Relaxed surfaces of ScAlN2 (Pna21)

Miller indices refer to the conventional cell with roughly a = 5.8 Å, b = 6.8 Å, c = 5.0 Å. A slab's termination, or an adsorbate's site, needn't be the most stable one. Unless it was free, the lattice is the bulk crystal's, which may come from another functional.

A (013) slab (28 Al, 56 N and 28 Sc atoms), relaxed in r2SCAN+rVV10 with the first 40 atoms held:
112
Lattice="5.7558 0 0 0 20.8892 0 0 0 25.7191" pbc="T T F"
N 3.45 0.679 11.116
Al 0.435 9.496 11.147
N 5.184 11.123 11.116
Al 2.443 19.94 11.147
N 0.348 2.365 11.346
N 2.53 12.81 11.346
Al 5.321 0.676 11.544
Al 3.313 11.121 11.544
N 3.226 4.215 11.797
N 5.408 14.659 11.797
Sc 2.344 2.344 11.856
Sc 0.534 12.788 11.856
Sc 5.222 3.999 12.26
Sc 3.412 14.444 12.26
N 0.572 5.818 12.37
N 2.306 16.263 12.37
N 3.45 7.251 12.719
N 5.184 17.695 12.719
Al 2.443 5.623 12.751
Al 0.435 16.068 12.751
N 0.348 8.937 12.949
N 2.53 19.382 12.949
Al 5.321 7.248 13.147
Al 3.313 17.693 13.147
N 5.408 0.342 13.4
N 3.226 10.787 13.4
Sc 2.344 8.916 13.459
Sc 0.534 19.36 13.459
Sc 3.412 0.126 13.863
Sc 5.222 10.571 13.863
N 2.306 1.945 13.973
N 0.572 12.39 13.973
N 5.184 3.378 14.322
N 3.45 13.823 14.322
Al 0.435 1.75 14.354
Al 2.443 12.195 14.354
N 2.53 5.065 14.552
N 0.348 15.509 14.552
Al 3.313 3.375 14.75
Al 5.321 13.82 14.75
N 0.544 6.775 7.759
N 2.334 17.22 7.759
Sc 0.763 4.763 7.959
Sc 2.115 15.208 7.959
Al 2.277 7.17 8.115
Al 0.601 17.615 8.115
N 3.488 8.434 8.177
N 0.429 10.046 8.227
N 5.146 18.879 8.177
N 2.449 20.491 8.227
Al 5.342 8.418 8.326
Al 3.292 18.863 8.326
N 5.28 1.532 8.556
Sc 2.411 10.173 8.584
N 3.354 11.977 8.556
Sc 0.467 20.618 8.584
Sc 3.303 1.313 8.903
Sc 5.331 11.757 8.903
N 2.14 3.262 9.022
N 0.738 13.706 9.022
N 5.213 4.497 9.514
N 3.421 14.941 9.514
Al 0.363 2.755 9.569
N 2.473 6.14 9.641
Al 2.515 13.2 9.569
N 0.405 16.585 9.641
Al 3.304 4.493 9.878
Al 5.33 14.937 9.878
Sc 0.466 6.254 10.285
N 5.411 8.067 10.258
Sc 2.412 16.698 10.285
N 3.223 18.512 10.258
Sc 3.411 7.922 10.565
Sc 5.223 18.367 10.565
N 2.317 9.68 10.824
N 0.561 20.125 10.824
Sc 0.506 5.093 14.865
Sc 2.371 15.537 14.865
N 5.387 6.939 15.076
N 3.247 17.383 15.076
Sc 3.347 6.823 15.347
Sc 5.287 17.267 15.347
N 2.277 8.579 15.602
N 0.601 19.023 15.602
N 5.144 10.018 15.972
N 3.49 20.463 15.972
N 0.326 1.32 16.107
Al 0.373 8.42 16.062
N 2.552 11.765 16.107
Al 2.505 18.864 16.062
Al 3.28 10.078 16.424
Al 5.354 20.522 16.424
N 3.156 2.994 16.704
N 5.478 13.438 16.704
Sc 5.194 2.925 16.825
Sc 3.44 13.37 16.825
Sc 2.098 0.822 17.033
N 0.544 4.685 16.997
Sc 0.78 11.267 17.033
N 2.334 15.13 16.997
Al 2.394 4.623 17.062
Al 0.484 15.068 17.062
N 3.411 6.117 17.376
Al 5.26 6.179 17.39
Al 3.373 16.624 17.39
N 5.223 16.562 17.376
N 0.341 7.681 17.785
N 2.536 18.125 17.785
N 2.212 10.017 17.996
N 0.666 20.461 17.996
Sc 2.227 8.041 18.104
Sc 0.651 18.486 18.104

A (102) slab (20 Al, 40 N and 20 Sc atoms), relaxed in r2SCAN+rVV10 with the first 31 atoms held:
80
Lattice="6.7647 0 0 0 12.5312 0 0 0 26.7222" pbc="T T F"
Sc 4.222 8.02 11.174
N 2.429 6.876 11.313
Al 0.855 7.966 11.298
Sc 2.543 0.773 11.596
Al 5.91 0.901 11.642
N 2.643 11.273 11.925
N 5.811 11.549 11.998
N 4.122 4.368 12.2
Sc 5.925 5.376 12.311
Al 2.528 5.322 12.435
N 0.954 4.232 12.45
Sc 0.839 10.661 12.733
Al 4.237 10.788 12.779
N 0.739 8.629 13.062
N 4.336 8.905 13.135
N 6.025 1.725 13.337
Sc 4.222 2.733 13.448
N 2.429 1.588 13.587
Al 0.855 2.678 13.572
Sc 2.543 8.017 13.87
Al 5.91 8.144 13.916
N 2.643 5.986 14.199
N 5.811 6.261 14.272
N 4.122 11.612 14.474
Sc 5.925 0.089 14.585
Al 2.528 0.034 14.709
N 0.954 11.476 14.724
Sc 0.839 5.373 15.007
Al 4.237 5.5 15.053
N 0.739 3.342 15.336
N 4.336 3.617 15.409
N 6.088 9.515 7.88
Sc 1.012 8.681 8.294
Al 4.687 8.598 8.422
N 0.792 6.776 8.731
N 5.919 0.071 8.904
N 4.337 6.916 8.863
Sc 4.177 1.009 9.013
Al 0.824 0.533 9.319
Sc 2.577 5.954 9.274
N 2.501 12.37 9.3
Al 5.963 6.165 9.433
N 2.691 3.898 9.589
Sc 5.911 10.664 9.667
N 4.033 9.644 9.826
N 5.864 4.405 10.021
Al 2.548 10.668 10.167
N 0.989 9.599 10.255
Sc 0.869 3.499 10.427
Al 4.263 3.616 10.5
N 0.739 1.477 10.886
N 4.333 1.718 10.987
N 6.01 7.073 11.222
Sc 4.29 9.925 15.5
N 6.085 8.924 15.719
Al 0.934 9.868 15.846
Sc 2.531 2.589 15.914
N 2.527 8.761 15.987
Al 5.916 2.777 16.114
N 2.629 0.677 16.524
N 5.857 0.97 16.593
Al 2.502 7.024 16.614
N 4.066 6.157 16.791
N 0.957 6.136 17.021
Sc 5.78 7.287 17.039
Al 4.265 0.236 17.346
Sc 0.854 12.402 17.321
N 4.411 10.938 17.418
Al 0.893 4.409 17.658
Sc 4.16 4.385 17.711
N 0.883 10.311 17.72
N 6.038 3.675 17.897
Al 5.862 9.892 17.91
N 2.377 3.435 17.965
Sc 3.074 9.635 18.161
N 4.812 8.473 18.418
Al 2.48 1.728 18.734
Sc 5.995 1.858 18.941
N 4.153 1.161 18.963
N 0.949 0.873 19.052

A (103) slab (28 Al, 56 N and 28 Sc atoms), relaxed in r2SCAN+rVV10 with the first 42 atoms held:
112
Lattice="6.7647 0 0 0 17.9633 0 0 0 26.0122" pbc="T T F"
N 2.429 9.704 11.053
Sc 4.222 10.856 11.06
Al 0.855 10.787 11.176
Sc 0.839 0.848 11.355
Al 4.237 0.969 11.416
N 0.739 16.755 11.424
N 4.336 17.019 11.531
N 4.122 7.104 11.615
N 0.954 6.937 11.846
Sc 5.925 8.09 11.854
Al 2.528 8.02 11.969
Sc 2.543 16.045 12.148
N 2.643 13.988 12.217
Al 5.91 16.165 12.209
N 5.811 14.252 12.324
N 6.025 4.338 12.408
N 2.429 4.171 12.64
Sc 4.222 5.324 12.647
Al 0.855 5.254 12.762
Sc 0.839 13.279 12.941
N 0.739 11.222 13.01
Al 4.237 13.399 13.002
N 4.336 11.486 13.118
N 4.122 1.571 13.202
N 0.954 1.404 13.433
Sc 5.925 2.557 13.44
Al 2.528 2.487 13.556
Sc 2.543 10.512 13.734
N 2.643 8.455 13.803
Al 5.91 10.633 13.795
N 5.811 8.719 13.911
N 6.025 16.768 13.995
N 2.429 16.601 14.226
Sc 4.222 17.754 14.233
Al 0.855 17.684 14.349
Sc 0.839 7.746 14.527
N 0.739 5.689 14.596
Al 4.237 7.866 14.589
N 4.336 5.953 14.704
N 4.122 14.002 14.788
N 0.954 13.835 15.019
Sc 5.925 14.987 15.026
N 6.109 12.793 7.628
Al 6.153 14.549 7.581
N 5.951 3.021 7.723
Sc 4.247 4.031 7.958
N 2.539 2.941 8.183
Al 0.823 3.527 8.241
Sc 1.109 11.862 8.267
N 0.758 10.017 8.424
Al 4.749 11.854 8.394
N 4.087 0.204 8.582
N 4.323 10.151 8.572
Sc 5.86 1.171 8.674
N 0.917 0.228 8.943
Al 2.541 1.148 8.865
Sc 2.568 9.076 8.939
N 2.662 7.058 9.012
Al 5.937 9.253 9.08
N 6.094 15.463 9.088
N 5.855 7.443 9.394
Sc 4.162 16.425 9.441
N 2.403 15.32 9.587
Al 0.924 16.456 9.55
Sc 0.849 6.451 9.744
Al 4.26 6.578 9.815
N 0.718 4.377 9.859
N 4.164 12.745 9.905
N 4.37 4.638 9.956
N 1.008 12.517 10.29
Sc 6.01 13.688 10.283
Al 2.568 13.659 10.367
Sc 2.573 3.638 10.484
Al 5.899 3.743 10.611
N 2.644 1.618 10.759
N 5.802 1.86 10.831
N 6.003 9.933 10.914
Sc 2.56 4.909 15.131
Al 2.514 14.907 15.088
Al 5.89 5.077 15.348
N 2.653 2.884 15.456
N 5.794 3.196 15.567
N 6.078 11.144 15.607
N 2.457 10.976 15.802
Sc 4.244 12.127 15.83
Al 0.907 12.046 16.009
Sc 0.804 2.156 16.095
N 0.736 0.057 16.233
N 4.374 0.384 16.271
Al 4.255 2.302 16.269
N 4.186 8.404 16.37
N 0.963 8.247 16.58
Sc 5.955 9.417 16.623
Al 5.867 17.369 16.632
Al 2.57 9.333 16.837
Sc 2.575 17.414 16.796
N 2.609 15.439 17.007
Al 0.881 6.495 17.085
N 5.736 15.596 17.052
N 2.399 5.495 17.247
N 5.998 5.732 17.222
Sc 4.147 6.624 17.248
Al 4.202 14.584 17.332
Sc 0.807 14.442 17.508
N 4.222 12.869 17.715
Al 2.488 3.704 17.811
N 0.958 12.586 17.787
N 0.925 2.841 17.98
N 4.128 3.007 17.988
Sc 5.942 3.802 18.04
Sc 2.707 11.699 18.468
N 2.932 9.769 18.55

A (102) slab (20 Al, 40 N and 20 Sc atoms), relaxed in r2SCAN+rVV10 with the first 32 atoms held:
80
Lattice="6.7647 0 0 0 12.5312 0 0 0 25.9871" pbc="T T F"
Sc 0.839 1.461 10.861
Al 4.237 1.588 10.907
N 0.739 11.961 11.19
N 4.336 12.236 11.263
N 6.025 5.056 11.465
Sc 4.222 6.064 11.576
N 2.429 4.92 11.715
Al 0.855 6.01 11.7
Sc 2.543 11.349 11.998
Al 5.91 11.476 12.044
N 2.643 9.317 12.327
N 5.811 9.593 12.4
N 4.122 2.412 12.602
Sc 5.925 3.42 12.713
Al 2.528 3.366 12.837
N 0.954 2.276 12.852
Sc 0.839 8.705 13.135
Al 4.237 8.832 13.181
N 0.739 6.673 13.464
N 4.336 6.949 13.537
N 6.025 12.3 13.739
Sc 4.222 0.777 13.85
Al 0.855 0.722 13.974
N 2.429 12.163 13.989
Sc 2.543 6.061 14.272
Al 5.91 6.188 14.318
N 2.643 4.029 14.601
N 5.811 4.305 14.674
N 4.122 9.656 14.876
Sc 5.925 10.664 14.987
N 0.954 9.52 15.126
Al 2.528 10.609 15.111
Sc 2.473 9.342 7.519
Al 5.412 9.29 7.621
N 2.638 7.509 7.901
N 4.208 0.568 8.119
Sc 5.939 1.617 8.25
N 5.858 7.629 8.154
N 0.869 0.488 8.489
Al 2.559 1.144 8.545
Sc 0.845 6.641 8.548
Al 4.218 6.836 8.688
N 0.711 4.615 8.859
N 6.073 10.355 9.019
N 4.28 5.06 9.208
Sc 4.294 11.409 9.262
N 2.424 10.269 9.389
Al 0.825 11.356 9.404
Sc 2.521 4.163 9.708
Al 5.888 4.303 9.753
N 2.654 2.109 10.085
N 5.803 2.365 10.173
Sc 5.981 8.644 10.344
N 4.145 7.744 10.407
Al 2.534 8.639 10.534
N 0.986 7.54 10.599
Sc 0.845 3.329 15.249
Al 4.231 3.517 15.424
N 0.762 1.372 15.793
N 4.321 1.684 15.857
N 6.001 6.909 16.012
Sc 4.224 7.978 16.182
N 2.306 6.893 16.301
Al 0.713 8.018 16.319
Sc 2.581 0.639 16.586
Al 5.896 0.941 16.662
N 5.801 11.637 16.873
Al 2.463 5.218 17.003
Sc 5.972 5.229 17.042
N 2.677 11.077 16.993
N 4.095 4.427 17.176
N 0.99 4.185 17.264
Al 4.397 10.587 17.377
N 5.157 8.943 17.754
N 6.659 8.943 17.825
Sc 0.703 10.703 17.756
Al 0.905 2.488 18.048
Sc 4.168 2.62 18.246
N 2.443 1.616 18.334
N 6.001 1.895 18.267

A (121) slab (20 Al, 40 N and 20 Sc atoms), relaxed in r2SCAN+rVV10 with the first 32 atoms held:
80
Lattice="7.5922 0 0 -1.1352 10.1051 0 0 0 28.3258" pbc="T T F"
N 4.149 1.568 11.815
N 2.252 4.086 11.825
N 0.07 6.754 11.983
N 5.195 9.291 11.976
N 2.211 8.801 12.129
N 1.165 1.365 12.286
N 4.448 6.066 12.315
N 6.63 3.685 12.475
Sc 2.352 0.049 13.338
Sc 3.398 7.619 13.328
Al 0.185 2.477 13.43
Al 5.595 4.991 13.416
Sc 4.776 2.049 13.795
Sc 2.594 4.584 13.804
Al 0.277 7.108 13.81
Al 5.687 9.622 13.796
N 6.615 1.298 14.338
N -0.215 8.884 14.328
N 4.433 3.966 14.495
N 1.967 6.503 14.489
N 6.575 6.013 14.641
N 1.22 3.278 14.827
N 4.393 8.681 14.799
N 3.402 0.896 14.988
Sc 0.17 4.831 15.841
Al 2.367 2.203 15.929
Sc 5.58 7.366 15.85
Al 3.413 9.794 15.942
Sc 6.957 1.796 16.317
Al 4.641 4.32 16.322
Al 2.459 6.834 16.309
Sc 0.412 9.366 16.307
N 5.313 9.007 7.554
Al 5.809 0.199 8.566
Al 6.521 8.178 8.554
Sc 2.52 0.1 8.773
Sc 3.683 7.597 8.752
Al 0.379 2.619 9.136
Al 5.797 5.046 9.183
N 5.584 6.823 9.296
N -0.201 4.267 9.373
N 3.209 9.612 9.419
N 6.633 1.445 9.534
N 1.898 1.772 9.572
N 0.175 8.84 9.725
N 4.426 4.141 9.832
N 2.484 6.635 10.006
Sc 5.537 2.808 10.812
Sc 0.24 0.286 10.864
Al 3.404 5.26 10.885
Al 1.297 7.736 10.9
Al 2.496 2.316 11.291
Sc 0.43 4.836 11.291
Al 3.474 9.902 11.324
Sc 5.795 7.329 11.381
N 2.246 8.606 16.752
N 1.193 1.172 16.936
N 6.335 3.737 16.91
N 4.16 6.096 16.867
N 3.318 3.228 17.197
N 5.586 0.493 17.344
N 1.217 5.861 17.317
N 6.6 8.19 17.495
Sc 2.286 4.534 18.397
Sc 4.508 1.969 18.488
Al 0.252 7.026 18.515
Al 5.621 9.564 18.529
Al 1.48 1.544 18.715
Al 6.771 4.125 18.73
Sc 5.085 6.788 18.743
Sc 2.75 9.043 18.753
N 0.881 3.275 19.236
N 6.695 5.833 19.295
N 3.027 0.785 19.443
N 4.512 8.488 19.513
N 0.184 0.514 19.719
N 1.211 8.052 19.691
N 5.646 3.02 19.768
Sc 7.2 2.279 20.575
Sc 0.647 9.641 20.578

A (140) slab (28 Al, 56 N and 28 Sc atoms), relaxed in r2SCAN+rVV10:
112
Lattice="4.9509 0 0 0 23.9966 0 0 0 26.1432" pbc="T T F"
Sc 0.047 2.678 7.441
N 2.077 2.687 7.447
N 1.954 14.505 7.785
Al 0.174 14.632 7.972
N 4.526 16.325 8.115
Sc 2.47 16.398 8.085
N 4.449 4.422 8.22
N 1.951 23.21 8.184
Al 2.669 4.151 8.314
Sc 0.051 11.316 8.363
N 2.037 11.36 8.57
Al 0.213 23.323 8.573
Sc 2.469 1.08 8.733
N 4.635 1.082 8.847
N 4.421 13.2 8.849
Al 2.525 13.14 8.917
Sc 0.022 8.026 9.158
N 2.041 8.167 9.166
N 1.936 19.821 9.173
Al 0.191 20.056 9.418
Sc 2.481 21.772 9.509
N 4.619 21.826 9.504
Al 2.516 9.922 9.682
N 4.443 9.928 9.788
N 1.962 4.734 9.866
Al 0.089 4.777 9.946
Sc 4.921 16.862 10.047
N 2.144 16.84 10.138
Sc 2.462 6.641 10.48
Al 2.522 18.682 10.508
N 4.393 18.827 10.497
N 4.638 6.553 10.569
Al 0.092 1.571 10.697
N 1.969 1.435 10.762
N 2.133 13.637 10.763
Sc 4.935 13.558 10.868
N 4.616 3.367 11.181
Sc 2.467 3.344 11.332
Al 2.548 15.403 11.335
N 1.97 10.228 11.474
N 4.431 15.445 11.5
Al 0.087 10.256 11.57
N 2.136 22.371 11.625
Sc 4.944 22.381 11.579
N 4.44 0.329 11.967
Al 2.55 0.208 12.055
Sc 2.457 12.085 12.166
N 4.62 12.009 12.271
N 2.107 19.205 12.32
Al 0.091 7.041 12.378
N 1.965 6.918 12.477
Sc 4.918 19.142 12.478
N 4.615 8.857 12.793
Sc 2.47 8.856 12.922
Al 2.538 20.99 12.891
N 1.947 15.707 13.092
N 4.423 21.043 13.051
Sc 4.945 3.897 13.221
Al 0.063 15.76 13.252
N 2.139 3.897 13.35
N 4.44 5.835 13.666
Sc 2.442 17.608 13.665
Al 2.567 5.713 13.765
N 4.582 17.544 13.823
N 2.144 0.744 13.873
Sc 4.932 0.668 13.978
Al 0.075 12.545 14.088
N 1.964 12.424 14.176
N 4.611 14.379 14.518
Al 2.562 2.497 14.573
Sc 2.468 14.369 14.564
N 1.955 21.305 14.644
N 4.445 2.525 14.669
Sc 4.943 9.409 14.811
Al 0.073 21.347 14.808
N 2.141 9.387 14.963
Sc 2.46 23.192 15.275
Al 2.568 11.182 15.446
N 4.444 11.318 15.381
N 4.609 23.113 15.38
N 2.163 6.2 15.574
N 1.918 17.922 15.646
Al 0.046 18.068 15.635
Sc 4.938 6.112 15.664
N 4.619 19.91 16.005
Sc 2.446 19.888 16.096
Al 2.564 7.976 16.197
N 4.438 8.019 16.277
N 1.967 2.826 16.356
Al 0.041 2.831 16.461
N 2.143 14.924 16.639
Sc 0.006 14.978 16.634
Al 2.667 16.694 16.725
N 4.516 4.587 16.977
Sc 2.498 4.727 16.985
N 4.412 16.929 16.97
Al 0.049 23.61 17.227
N 2.16 11.672 17.296
N 1.946 23.55 17.294
Sc 4.944 11.673 17.41
N 4.512 1.394 17.573
Al 2.689 13.427 17.57
Sc 2.527 1.437 17.78
Al 0.193 8.602 17.829
N 1.974 8.331 17.923
N 4.426 13.54 17.959
N 2.05 20.425 18.029
Sc 4.945 20.352 18.058
Al 2.65 22.117 18.171
N 4.429 22.245 18.358
Sc 2.522 10.075 18.702
N 4.553 10.066 18.696

A (122) slab (24 Al, 48 N and 24 Sc atoms), relaxed in r2SCAN+rVV10 with the first 40 atoms held:
96
Lattice="8.3828 0 0 -2.924 12.1853 0 0 0 26.9945" pbc="T T F"
Al 0.447 1.741 11.442
Al 1.797 4.784 11.431
Sc 3.219 7.713 11.395
Sc 4.593 10.761 11.402
N 3.434 5.675 11.612
N 1.963 2.887 11.672
N 4.97 8.763 11.731
N -2.151 12.068 11.793
Sc -0.973 6.003 11.989
Sc 0.402 9.052 11.996
Al 5.989 2.887 12.09
Al 1.715 12.029 12.1
N 7.625 2.299 12.784
N 0.778 5.386 12.903
N 3.231 11.272 12.991
N 2.041 8.268 13.112
Sc 3.219 2.275 13.283
Sc 4.593 5.324 13.29
Al 5.906 8.488 13.329
Al -1.127 11.531 13.319
N 3.434 0.237 13.5
N 4.97 3.325 13.618
N -0.961 9.634 13.559
N 6.232 6.63 13.68
Sc 7.41 0.565 13.876
Sc 0.402 3.614 13.883
Al 1.715 6.592 13.987
Al 3.065 9.634 13.977
N 4.701 9.047 14.671
N -2.146 12.134 14.79
N 3.231 5.835 14.878
N 2.041 2.83 14.999
Al 5.906 3.051 15.216
Al -1.127 6.093 15.206
Sc 0.295 9.023 15.17
Sc 1.67 12.071 15.177
N -0.961 4.197 15.446
N 0.51 6.985 15.387
N 2.046 10.072 15.505
N 6.232 1.192 15.567
N 7.566 0.519 7.811
Al 4.719 11.077 8.537
Al 0.493 1.441 8.582
N 2.159 1.055 9.111
Sc 6.119 1.312 9.27
N 5.01 3.492 9.254
N -2.411 10.083 9.382
N 5.442 6.694 9.532
Sc 7.157 4.237 9.556
N 3.313 11.234 9.715
N -0.529 2.304 9.896
Al 0.562 7.118 9.861
N 1.885 8.345 9.943
Al 1.948 10.127 9.866
Sc 3.393 2.386 10.08
N 0.531 5.337 10.098
Al 5.977 8.335 10.134
Sc -1.007 11.463 10.071
Al 4.751 5.184 10.236
N -0.76 7.836 10.904
N 0.739 10.839 11.017
N 4.928 1.505 11.29
N 6.147 4.58 11.412
Sc 4.568 7.281 15.659
Al 3.151 4.185 15.789
Sc 5.888 10.367 15.756
Al 1.796 1.064 15.859
N 4.73 3.62 16.606
Sc 0.589 3.434 16.731
N 3.28 0.344 16.767
N 6.242 6.671 16.795
N -0.897 9.608 16.933
Sc 1.766 6.587 16.957
Al 3.057 9.793 17.031
Al 7.318 0.704 17.066
N 0.586 1.521 17.246
N 2.075 4.61 17.321
N 4.52 10.961 17.429
N 3.408 7.958 17.517
Sc 4.567 1.784 17.692
Sc 5.989 4.804 17.685
Al 0.219 10.935 17.831
Al -1.013 7.895 17.857
Al 4.862 7.189 18.492
N 0.637 7.355 18.461
N 1.885 10.301 18.468
N 6.315 1.196 18.564
Al 3.337 4.19 18.583
Sc -2.296 10.169 18.821
Sc 1.815 1.154 18.92
N 4.576 5.456 18.918
N 3.286 2.484 19.091
N 6.118 8.239 19.179
Sc 1.989 8.422 19.233
Sc 3.275 11.607 19.229
N -0.831 11.424 19.27
